Relaxed structures from a DFT study of Mo(NH)Br2 adsorbed on Mo/N-terminated β-Mo2N(001)

They can include metastable forms and reference structures, such as a clean host or a free molecule. Learned potentials proposed many of the starting structures, and made any amorphous part.

A slab (Br2HMo73N37), relaxed in rev-vdW-DF2 with the first 72 atoms held:
113
Lattice="12.0037 0 0 -3.0009 9.0027 0 0 0 27.5" pbc="T T F"
Mo 1.511 1.5 6
Mo 7.512 1.5 6
Mo -1.49 4.501 6
Mo 4.511 4.501 6
Mo 1.51 7.502 6
Mo 7.512 7.502 6
N 0.01 0 6.094
N 6.012 0 6.094
N 3.011 3.001 6.094
N 9.013 3.001 6.094
N 0.01 6.002 6.094
N 6.012 6.002 6.094
Mo 4.511 1.5 6.189
Mo 10.513 1.5 6.189
Mo 1.511 4.501 6.189
Mo 7.512 4.501 6.189
Mo -1.49 7.502 6.189
Mo 4.511 7.502 6.189
Mo 3.011 0 7.997
Mo 9.013 0 7.997
Mo 0.01 3.001 7.997
Mo 6.012 3.001 7.997
Mo 3.011 6.002 7.997
Mo 9.013 6.002 7.997
N 1.511 1.5 8.091
N 7.512 1.5 8.091
N -1.49 4.501 8.091
N 4.511 4.501 8.091
N 1.51 7.502 8.091
N 7.512 7.502 8.091
Mo 0.01 0 8.185
Mo 6.012 0 8.185
Mo 3.011 3.001 8.185
Mo 9.013 3.001 8.185
Mo 0.01 6.002 8.185
Mo 6.012 6.002 8.185
Mo 4.511 1.5 9.993
Mo 10.513 1.5 9.993
Mo 1.511 4.501 9.993
Mo 7.512 4.501 9.993
Mo -1.49 7.502 9.993
Mo 4.511 7.502 9.993
N 3.011 0 10.088
N 9.013 0 10.088
N 0.01 3.001 10.088
N 6.012 3.001 10.088
N 3.011 6.002 10.088
N 9.013 6.002 10.088
Mo 1.511 1.5 10.182
Mo 7.512 1.5 10.182
Mo -1.49 4.501 10.182
Mo 4.511 4.501 10.182
Mo 1.51 7.502 10.182
Mo 7.512 7.502 10.182
Mo 0.01 0 11.99
Mo 6.012 0 11.99
Mo 3.011 3.001 11.99
Mo 9.013 3.001 11.99
Mo 0.01 6.002 11.99
Mo 6.012 6.002 11.99
N 4.511 1.5 12.084
N 10.513 1.5 12.084
N 1.511 4.501 12.084
N 7.512 4.501 12.084
N -1.49 7.502 12.084
N 4.511 7.502 12.084
Mo 3.011 0 12.178
Mo 9.013 0 12.178
Mo 0.01 3.001 12.178
Mo 6.012 3.001 12.178
Mo 3.011 6.002 12.178
Mo 9.013 6.002 12.178
Mo 7.506 1.481 13.868
N 6.011 6.008 14.037
N 5.992 0.005 14.063
N 3.003 3.016 14.063
N 9.005 2.981 14.095
N -0.003 5.986 14.071
Mo 7.567 7.438 14.102
N -2.978 8.995 14.055
Mo 1.512 1.505 14.172
Mo 4.488 4.543 14.152
Mo 10.505 4.465 14.198
Mo 1.515 7.483 14.154
Mo 4.481 1.467 14.256
Mo 10.533 1.541 14.263
Mo 1.496 4.487 14.278
Mo 7.525 4.544 14.256
Mo -1.5 7.5 14.271
Mo 4.463 7.485 14.251
N 7.526 1.5 15.858
Mo 3.014 0.015 15.995
Mo 9.054 0.039 15.986
Mo 11.985 0.04 16.046
Mo 0.019 3.007 16.008
Mo 6.108 3.054 16.035
Mo 9.025 6.022 16.002
Mo 3.067 6.063 16.043
Mo 3.037 2.963 16.053
Mo 9.009 3.106 16.142
Mo -0.002 6.015 16.061
Mo 5.936 6.083 16.073
Mo 2.93 8.99 16.11
N 4.504 4.481 16.274
N 7.555 7.481 16.273
N 1.505 1.503 16.353
N -1.443 4.528 16.397
N 1.46 7.503 16.35
N 7.476 3.106 17.669
Mo 7.628 1.092 17.89
Br 4.537 6.965 18.215
H 7.421 3.743 18.471
Br 7.991 0.951 20.302

A slab (Br2HMo73N37), relaxed in rev-vdW-DF2 with the first 72 atoms held:
113
Lattice="12.0037 0 0 -3.0009 9.0027 0 0 0 27.5" pbc="T T F"
Mo 1.511 1.5 6
Mo 7.512 1.5 6
Mo -1.49 4.501 6
Mo 4.511 4.501 6
Mo 1.51 7.502 6
Mo 7.512 7.502 6
N 0.01 0 6.094
N 6.012 0 6.094
N 3.011 3.001 6.094
N 9.013 3.001 6.094
N 0.01 6.002 6.094
N 6.012 6.002 6.094
Mo 4.511 1.5 6.189
Mo 10.513 1.5 6.189
Mo 1.511 4.501 6.189
Mo 7.512 4.501 6.189
Mo -1.49 7.502 6.189
Mo 4.511 7.502 6.189
Mo 3.011 0 7.997
Mo 9.013 0 7.997
Mo 0.01 3.001 7.997
Mo 6.012 3.001 7.997
Mo 3.011 6.002 7.997
Mo 9.013 6.002 7.997
N 1.511 1.5 8.091
N 7.512 1.5 8.091
N -1.49 4.501 8.091
N 4.511 4.501 8.091
N 1.51 7.502 8.091
N 7.512 7.502 8.091
Mo 0.01 0 8.185
Mo 6.012 0 8.185
Mo 3.011 3.001 8.185
Mo 9.013 3.001 8.185
Mo 0.01 6.002 8.185
Mo 6.012 6.002 8.185
Mo 4.511 1.5 9.993
Mo 10.513 1.5 9.993
Mo 1.511 4.501 9.993
Mo 7.512 4.501 9.993
Mo -1.49 7.502 9.993
Mo 4.511 7.502 9.993
N 3.011 0 10.088
N 9.013 0 10.088
N 0.01 3.001 10.088
N 6.012 3.001 10.088
N 3.011 6.002 10.088
N 9.013 6.002 10.088
Mo 1.511 1.5 10.182
Mo 7.512 1.5 10.182
Mo -1.49 4.501 10.182
Mo 4.511 4.501 10.182
Mo 1.51 7.502 10.182
Mo 7.512 7.502 10.182
Mo 0.01 0 11.99
Mo 6.012 0 11.99
Mo 3.011 3.001 11.99
Mo 9.013 3.001 11.99
Mo 0.01 6.002 11.99
Mo 6.012 6.002 11.99
N 4.511 1.5 12.084
N 10.513 1.5 12.084
N 1.511 4.501 12.084
N 7.512 4.501 12.084
N -1.49 7.502 12.084
N 4.511 7.502 12.084
Mo 3.011 0 12.178
Mo 9.013 0 12.178
Mo 0.01 3.001 12.178
Mo 6.012 3.001 12.178
Mo 3.011 6.002 12.178
Mo 9.013 6.002 12.178
Mo 1.511 1.47 13.882
N 6.012 0.005 14.047
N -0.004 6.016 14.044
Mo 7.507 7.483 14.039
N 0.011 0.011 14.094
N 3 2.987 14.088
N 9.01 3.01 14.07
N 5.995 5.985 14.053
Mo 1.55 7.471 14.088
Mo 7.508 1.508 14.175
Mo 4.51 4.465 14.184
Mo 10.48 4.544 14.17
Mo 1.539 4.552 14.239
Mo 4.531 1.53 14.27
Mo 10.498 1.466 14.264
Mo 7.519 4.502 14.272
Mo -1.521 7.513 14.286
Mo 4.5 7.495 14.256
N 1.555 1.519 15.913
Mo 6.012 0.037 16.039
Mo 6.023 2.979 15.998
Mo 0.087 3.096 15.985
Mo -0.019 6.032 16.03
Mo 3.039 6.011 15.98
Mo 5.979 5.99 16.046
Mo 9.009 6.011 15.976
Mo 6.007 9.001 15.956
Mo 9.057 2.992 16.058
Mo 3.019 3.124 16.128
Mo 11.919 0.006 16.206
N 1.588 7.446 16.222
N 7.471 7.478 16.171
Mo 0.094 8.997 16.178
N 7.533 1.503 16.355
N -1.51 4.543 16.354
N 4.571 4.514 16.392
N 1.444 3.21 17.633
Mo 1.521 1.21 17.864
H 1.391 3.89 18.401
Br 0.302 8.648 18.842
Br 8.668 8.756 18.872

A slab (Br2HMo73N37), relaxed in rev-vdW-DF2 with the first 72 atoms held:
113
Lattice="12.0037 0 0 -3.0009 9.0027 0 0 0 27.5" pbc="T T F"
Mo 1.511 1.5 6
Mo 7.512 1.5 6
Mo -1.49 4.501 6
Mo 4.511 4.501 6
Mo 1.51 7.502 6
Mo 7.512 7.502 6
N 0.01 0 6.094
N 6.012 0 6.094
N 3.011 3.001 6.094
N 9.013 3.001 6.094
N 0.01 6.002 6.094
N 6.012 6.002 6.094
Mo 4.511 1.5 6.189
Mo 10.513 1.5 6.189
Mo 1.511 4.501 6.189
Mo 7.512 4.501 6.189
Mo -1.49 7.502 6.189
Mo 4.511 7.502 6.189
Mo 3.011 0 7.997
Mo 9.013 0 7.997
Mo 0.01 3.001 7.997
Mo 6.012 3.001 7.997
Mo 3.011 6.002 7.997
Mo 9.013 6.002 7.997
N 1.511 1.5 8.091
N 7.512 1.5 8.091
N -1.49 4.501 8.091
N 4.511 4.501 8.091
N 1.51 7.502 8.091
N 7.512 7.502 8.091
Mo 0.01 0 8.185
Mo 6.012 0 8.185
Mo 3.011 3.001 8.185
Mo 9.013 3.001 8.185
Mo 0.01 6.002 8.185
Mo 6.012 6.002 8.185
Mo 4.511 1.5 9.993
Mo 10.513 1.5 9.993
Mo 1.511 4.501 9.993
Mo 7.512 4.501 9.993
Mo -1.49 7.502 9.993
Mo 4.511 7.502 9.993
N 3.011 0 10.088
N 9.013 0 10.088
N 0.01 3.001 10.088
N 6.012 3.001 10.088
N 3.011 6.002 10.088
N 9.013 6.002 10.088
Mo 1.511 1.5 10.182
Mo 7.512 1.5 10.182
Mo -1.49 4.501 10.182
Mo 4.511 4.501 10.182
Mo 1.51 7.502 10.182
Mo 7.512 7.502 10.182
Mo 0.01 0 11.99
Mo 6.012 0 11.99
Mo 3.011 3.001 11.99
Mo 9.013 3.001 11.99
Mo 0.01 6.002 11.99
Mo 6.012 6.002 11.99
N 4.511 1.5 12.084
N 10.513 1.5 12.084
N 1.511 4.501 12.084
N 7.512 4.501 12.084
N -1.49 7.502 12.084
N 4.511 7.502 12.084
Mo 3.011 0 12.178
Mo 9.013 0 12.178
Mo 0.01 3.001 12.178
Mo 6.012 3.001 12.178
Mo 3.011 6.002 12.178
Mo 9.013 6.002 12.178
N 0.009 0.004 14.031
N 0.012 5.997 14.049
Mo 7.581 7.431 13.953
N 6.004 0.024 14.057
N 2.995 3.022 14.072
N 9.006 3 14.053
N 6.015 6 14.051
Mo 1.525 7.507 14.116
Mo 1.473 1.535 14.168
Mo 7.484 1.525 14.151
Mo 10.585 1.586 14.229
Mo 1.457 4.471 14.248
Mo 10.494 4.476 14.183
Mo 4.493 4.56 14.206
Mo 4.447 7.44 14.219
Mo -1.498 7.487 14.249
Mo 4.516 1.537 14.254
Mo 7.499 4.484 14.303
Mo 6.087 8.923 15.887
Mo 0.084 0.019 16.025
Mo 2.98 0.057 15.961
Mo 0.016 3.031 16
Mo 5.944 3.034 16.008
Mo -0.043 5.998 16.041
Mo 9.029 6.013 15.964
Mo 9.047 2.946 16.136
Mo 3.029 3.016 16.062
Mo 5.991 6.002 16.125
Mo 3.05 6.145 16.086
N 7.588 7.489 16.065
Mo 3.004 8.93 16.125
N 1.327 7.533 16.22
N 7.363 1.606 16.31
N 10.505 4.486 16.342
N 1.501 1.56 16.359
N 4.454 4.554 16.374
N 3.535 7.571 17.624
Mo 5.025 8.979 17.847
H 2.896 7.487 18.431
Br 9.216 2.219 18.763
Br 6.215 6.759 18.77

A slab (Br2HMo73N37), relaxed in rev-vdW-DF2 with the first 72 atoms held:
113
Lattice="12.0037 0 0 -3.0009 9.0027 0 0 0 27.5" pbc="T T F"
Mo 1.511 1.5 6
Mo 7.512 1.5 6
Mo -1.49 4.501 6
Mo 4.511 4.501 6
Mo 1.51 7.502 6
Mo 7.512 7.502 6
N 0.01 0 6.094
N 6.012 0 6.094
N 3.011 3.001 6.094
N 9.013 3.001 6.094
N 0.01 6.002 6.094
N 6.012 6.002 6.094
Mo 4.511 1.5 6.189
Mo 10.513 1.5 6.189
Mo 1.511 4.501 6.189
Mo 7.512 4.501 6.189
Mo -1.49 7.502 6.189
Mo 4.511 7.502 6.189
Mo 3.011 0 7.997
Mo 9.013 0 7.997
Mo 0.01 3.001 7.997
Mo 6.012 3.001 7.997
Mo 3.011 6.002 7.997
Mo 9.013 6.002 7.997
N 1.511 1.5 8.091
N 7.512 1.5 8.091
N -1.49 4.501 8.091
N 4.511 4.501 8.091
N 1.51 7.502 8.091
N 7.512 7.502 8.091
Mo 0.01 0 8.185
Mo 6.012 0 8.185
Mo 3.011 3.001 8.185
Mo 9.013 3.001 8.185
Mo 0.01 6.002 8.185
Mo 6.012 6.002 8.185
Mo 4.511 1.5 9.993
Mo 10.513 1.5 9.993
Mo 1.511 4.501 9.993
Mo 7.512 4.501 9.993
Mo -1.49 7.502 9.993
Mo 4.511 7.502 9.993
N 3.011 0 10.088
N 9.013 0 10.088
N 0.01 3.001 10.088
N 6.012 3.001 10.088
N 3.011 6.002 10.088
N 9.013 6.002 10.088
Mo 1.511 1.5 10.182
Mo 7.512 1.5 10.182
Mo -1.49 4.501 10.182
Mo 4.511 4.501 10.182
Mo 1.51 7.502 10.182
Mo 7.512 7.502 10.182
Mo 0.01 0 11.99
Mo 6.012 0 11.99
Mo 3.011 3.001 11.99
Mo 9.013 3.001 11.99
Mo 0.01 6.002 11.99
Mo 6.012 6.002 11.99
N 4.511 1.5 12.084
N 10.513 1.5 12.084
N 1.511 4.501 12.084
N 7.512 4.501 12.084
N -1.49 7.502 12.084
N 4.511 7.502 12.084
Mo 3.011 0 12.178
Mo 9.013 0 12.178
Mo 0.01 3.001 12.178
Mo 6.012 3.001 12.178
Mo 3.011 6.002 12.178
Mo 9.013 6.002 12.178
Mo 7.503 1.518 14.044
N 9.012 3.001 14.031
N -2.987 8.991 14.041
N 6.015 0.004 14.053
N 3.005 2.995 14.061
N 0.029 5.992 14.056
N 6.004 6.005 14.054
Mo 7.516 7.503 14.103
Mo 1.474 1.506 14.167
Mo 10.532 1.532 14.242
Mo 4.492 4.523 14.167
Mo 10.513 4.461 14.151
Mo 4.453 7.44 14.211
Mo -1.487 7.476 14.247
Mo 1.55 7.489 14.172
Mo 4.54 1.501 14.267
Mo 1.52 4.496 14.252
Mo 7.501 4.522 14.256
Mo 6.029 2.989 15.965
Mo -0.022 6.004 16.04
Mo 3.045 6.029 16.005
Mo 9.008 6.016 15.969
Mo 0.023 9 15.965
Mo 0.036 0.037 16.097
Mo 9.135 0.136 16.114
N 7.469 1.499 16.14
Mo -0.083 2.885 16.086
Mo 3.048 2.957 16.05
Mo 5.92 6.013 16.073
Mo 3.027 8.888 16.082
Mo 9.082 3.021 16.164
N 7.515 7.446 16.204
N 1.564 1.502 16.3
N -1.468 4.539 16.297
N 4.495 4.46 16.314
N 1.458 7.471 16.322
Mo 10.314 1.354 17.986
Br 4.237 7.274 18.112
N 9.133 2.799 18.185
Br -2.893 8.766 18.785
H 8.848 3.389 18.973

A slab (Br2HMo73N37), relaxed in rev-vdW-DF2 with the first 72 atoms held:
113
Lattice="12.0037 0 0 -3.0009 9.0027 0 0 0 27.5" pbc="T T F"
Mo 1.511 1.5 6
Mo 7.512 1.5 6
Mo -1.49 4.501 6
Mo 4.511 4.501 6
Mo 1.51 7.502 6
Mo 7.512 7.502 6
N 0.01 0 6.094
N 6.012 0 6.094
N 3.011 3.001 6.094
N 9.013 3.001 6.094
N 0.01 6.002 6.094
N 6.012 6.002 6.094
Mo 4.511 1.5 6.189
Mo 10.513 1.5 6.189
Mo 1.511 4.501 6.189
Mo 7.512 4.501 6.189
Mo -1.49 7.502 6.189
Mo 4.511 7.502 6.189
Mo 3.011 0 7.997
Mo 9.013 0 7.997
Mo 0.01 3.001 7.997
Mo 6.012 3.001 7.997
Mo 3.011 6.002 7.997
Mo 9.013 6.002 7.997
N 1.511 1.5 8.091
N 7.512 1.5 8.091
N -1.49 4.501 8.091
N 4.511 4.501 8.091
N 1.51 7.502 8.091
N 7.512 7.502 8.091
Mo 0.01 0 8.185
Mo 6.012 0 8.185
Mo 3.011 3.001 8.185
Mo 9.013 3.001 8.185
Mo 0.01 6.002 8.185
Mo 6.012 6.002 8.185
Mo 4.511 1.5 9.993
Mo 10.513 1.5 9.993
Mo 1.511 4.501 9.993
Mo 7.512 4.501 9.993
Mo -1.49 7.502 9.993
Mo 4.511 7.502 9.993
N 3.011 0 10.088
N 9.013 0 10.088
N 0.01 3.001 10.088
N 6.012 3.001 10.088
N 3.011 6.002 10.088
N 9.013 6.002 10.088
Mo 1.511 1.5 10.182
Mo 7.512 1.5 10.182
Mo -1.49 4.501 10.182
Mo 4.511 4.501 10.182
Mo 1.51 7.502 10.182
Mo 7.512 7.502 10.182
Mo 0.01 0 11.99
Mo 6.012 0 11.99
Mo 3.011 3.001 11.99
Mo 9.013 3.001 11.99
Mo 0.01 6.002 11.99
Mo 6.012 6.002 11.99
N 4.511 1.5 12.084
N 10.513 1.5 12.084
N 1.511 4.501 12.084
N 7.512 4.501 12.084
N -1.49 7.502 12.084
N 4.511 7.502 12.084
Mo 3.011 0 12.178
Mo 9.013 0 12.178
Mo 0.01 3.001 12.178
Mo 6.012 3.001 12.178
Mo 3.011 6.002 12.178
Mo 9.013 6.002 12.178
N -0.014 6.024 14.028
N 0 0.009 14.054
Mo 1.491 1.537 14.131
N 2.998 3.011 14.052
N 9.004 2.996 14.061
N 6.025 5.977 14.053
Mo 1.537 7.498 14.055
N 3.031 8.985 14.053
Mo 4.509 1.495 14.235
Mo 7.5 1.471 14.174
Mo -1.495 4.531 14.162
Mo 1.516 4.516 14.247
Mo 4.494 4.496 14.162
Mo 7.521 7.497 14.158
Mo 10.519 1.51 14.266
Mo 7.563 4.54 14.261
Mo -1.532 7.455 14.253
Mo 4.522 7.492 14.255
Mo 0.011 3.001 15.984
Mo 9.036 2.996 16.05
Mo 2.941 5.958 15.995
Mo 6.011 6.046 16.04
Mo 9.008 6.011 15.985
Mo 0.015 8.999 16.047
Mo 6.024 9.001 15.979
Mo 8.994 8.981 16.046
Mo 5.933 0.156 16.128
Mo 3.14 2.881 16.117
Mo 6.026 3.021 16.051
Mo 0.046 5.892 16.07
N 1.509 7.498 16.123
N 1.447 1.539 16.251
N 7.583 1.488 16.304
N 4.513 4.546 16.268
N 10.474 4.504 16.33
N 7.52 7.498 16.361
Mo 4.49 1.446 17.926
N 3.196 0.117 18.08
Br 1.46 5.174 18.215
Br 6.149 3.153 18.742
H -0.236 8.529 18.8
